Relaxed surfaces of LaVGe3 (P63/mmc)

Miller indices refer to the conventional cell with roughly a = 6.3 Å, c = 5.7 Å. A slab's termination, or an adsorbate's site, needn't be the most stable one. Unless it was free, the lattice is the bulk crystal's, which may come from another functional.

A (10-10) slab (12 Ge, 4 La and 4 V atoms), relaxed in RPBE:
20
Lattice="5.7484 0 0 0 6.3551 0 0 0 25.4246" pbc="T T F"
Ge 1.437 0 7.822
La 1.437 3.178 8.321
Ge 4.311 1.741 8.719
Ge 4.311 4.614 8.719
V 0.002 0 10.002
V 2.871 0 10.002
Ge 1.437 1.826 11.073
Ge 1.437 4.529 11.073
La 4.311 3.178 11.735
Ge 4.311 0 12.098
Ge 1.437 3.178 13.327
La 1.437 0 13.69
Ge 4.311 1.351 14.351
Ge 4.311 5.004 14.351
V 2.877 3.178 15.423
V 5.746 3.178 15.423
Ge 1.437 1.437 16.706
Ge 1.437 4.918 16.706
La 4.312 0 17.103
Ge 4.312 3.178 17.602

A (10-10) slab with CO added as an adsorbate (1 C, 12 Ge, 4 La, 1 O and 4 V atoms), relaxed in RPBE with the first 12 atoms held:
22
Lattice="5.7484 0 0 0 6.3551 0 0 0 25.4246" pbc="T T F"
Ge 1.437 0 6.572
La 1.437 3.178 7.071
Ge 4.311 1.741 7.469
Ge 4.311 4.614 7.469
V 0.002 0 8.752
V 2.871 0 8.752
Ge 1.437 1.826 9.823
Ge 1.437 4.529 9.823
La 4.311 3.178 10.485
Ge 4.311 0 10.847
Ge 1.437 3.178 12.077
La 1.437 0 12.44
Ge 4.318 1.349 13.115
Ge 4.319 5.006 13.108
V 0.005 3.177 14.206
V 2.882 3.183 14.176
Ge 1.456 4.959 15.372
Ge 1.465 1.416 15.463
La 4.357 0.066 15.922
Ge 4.258 3.237 16.359
C 5.413 1.063 18.27
O 0.144 1.46 19.238

A (10-10) slab with CO added as an adsorbate (1 C, 12 Ge, 4 La, 1 O and 4 V atoms), relaxed in RPBE with the first 12 atoms held:
22
Lattice="5.7484 0 0 0 6.3551 0 0 0 25.4246" pbc="T T F"
Ge 1.437 0 6.572
La 1.437 3.178 7.071
Ge 4.311 1.741 7.469
Ge 4.311 4.614 7.469
V 0.002 0 8.752
V 2.871 0 8.752
Ge 1.437 1.826 9.823
Ge 1.437 4.529 9.823
La 4.311 3.178 10.485
Ge 4.311 0 10.847
Ge 1.437 3.178 12.077
La 1.437 0 12.44
Ge 4.299 1.312 13.12
Ge 4.299 5.042 13.12
V 5.693 3.178 14.13
V 2.941 3.176 14.172
Ge 1.412 1.514 15.371
Ge 1.416 4.843 15.367
La 4.36 6.354 16.041
Ge 4.382 3.176 16.307
C 1.571 6.354 16.805
O 2.472 6.353 17.696

A (10-10) slab (12 Ge, 4 La and 4 V atoms), relaxed in RPBE with the first 12 atoms held:
20
Lattice="5.7484 0 0 0 6.3551 0 0 0 25.4246" pbc="T T F"
Ge 1.437 0 6.572
La 1.437 3.178 7.071
Ge 4.311 1.741 7.469
Ge 4.311 4.614 7.469
V 0.002 0 8.752
V 2.871 0 8.752
Ge 1.437 1.826 9.823
Ge 1.437 4.529 9.823
La 4.311 3.178 10.485
Ge 4.311 0 10.847
Ge 1.437 3.178 12.077
La 1.437 0 12.44
Ge 4.313 1.353 13.1
Ge 4.313 5 13.1
V 0.001 3.174 14.186
V 2.879 3.175 14.181
Ge 1.439 4.956 15.381
Ge 1.44 1.414 15.487
La 4.315 0.007 15.849
Ge 4.303 3.19 16.362
